Relaxed surfaces of CaPoO3 (R-3)

Miller indices refer to the conventional cell with roughly a = 6.0 Å, c = 14.7 Å. A slab's termination, or an adsorbate's site, needn't be the most stable one. Unless it was free, the lattice is the bulk crystal's, which may come from another functional.

A (0001) slab (6 Ca, 18 O and 6 Po atoms), relaxed in r2SCAN:
30
Lattice="6.0433 0 0 -3.0216 5.2336 0 0 0 29.1604" pbc="T T F"
Po 0 0 7.82
O 4.269 0.101 8.688
O 0.975 1.486 8.688
O 3.821 3.647 8.688
Ca 0 3.489 9.467
Ca 3.022 1.745 10.1
O -0.988 2.182 11.184
O 1.626 3.287 11.184
O -0.638 4.998 11.184
Po 0 0 11.962
Po 0 3.489 12.526
O 4.451 0.034 13.304
O 0.825 1.362 13.304
O 3.789 3.838 13.304
Ca 3.022 1.745 13.993
Ca 0 0 15.167
O 2.197 0.383 15.856
O 4.614 1.711 15.856
O 2.255 3.14 15.856
Po 0 3.489 16.634
Po 3.022 1.745 17.199
O 0.638 1.98 17.976
O -1.626 3.691 17.976
O 0.988 4.796 17.976
Ca 0 0 19.061
Ca 0 3.489 19.694
O 2.047 0.259 20.472
O 4.796 1.643 20.472
O 2.222 3.332 20.472
Po 3.022 1.745 21.341

A (01-12) slab (6 Ca, 18 O and 6 Po atoms), relaxed in r2SCAN:
30
Lattice="5.9933 0 0 0 6.0433 0 0 0 25.8805" pbc="T T F"
O 2.397 0.869 7.58
O 5.222 2.097 7.675
Po 4.225 0.055 7.807
Ca 1.51 2.891 7.812
O 3.162 4.335 8.487
O 0.04 4.577 8.742
Po 4.897 3.032 9.509
Ca 1.659 5.984 9.661
O 4.111 0.593 9.753
O 0.82 2.15 9.917
O 5.459 3.937 11.743
O 2.193 5.316 11.819
Ca 4.515 6.036 11.961
Po 1.318 3.022 12.097
O 0.163 1.42 12.792
O 3.085 1.601 13.088
Po 1.93 6.043 13.783
Ca 4.726 3.029 13.92
O 1.054 3.749 14.061
O 3.782 5.128 14.137
O 2.428 0.872 15.964
O 5.131 2.428 16.127
Ca 1.589 3.081 16.22
Po 4.344 6.032 16.371
O 3.208 4.488 17.138
O 0.085 4.73 17.394
Ca 1.738 0.131 18.069
Po 5.016 2.966 18.074
O 4.019 0.925 18.206
O 0.851 2.152 18.3
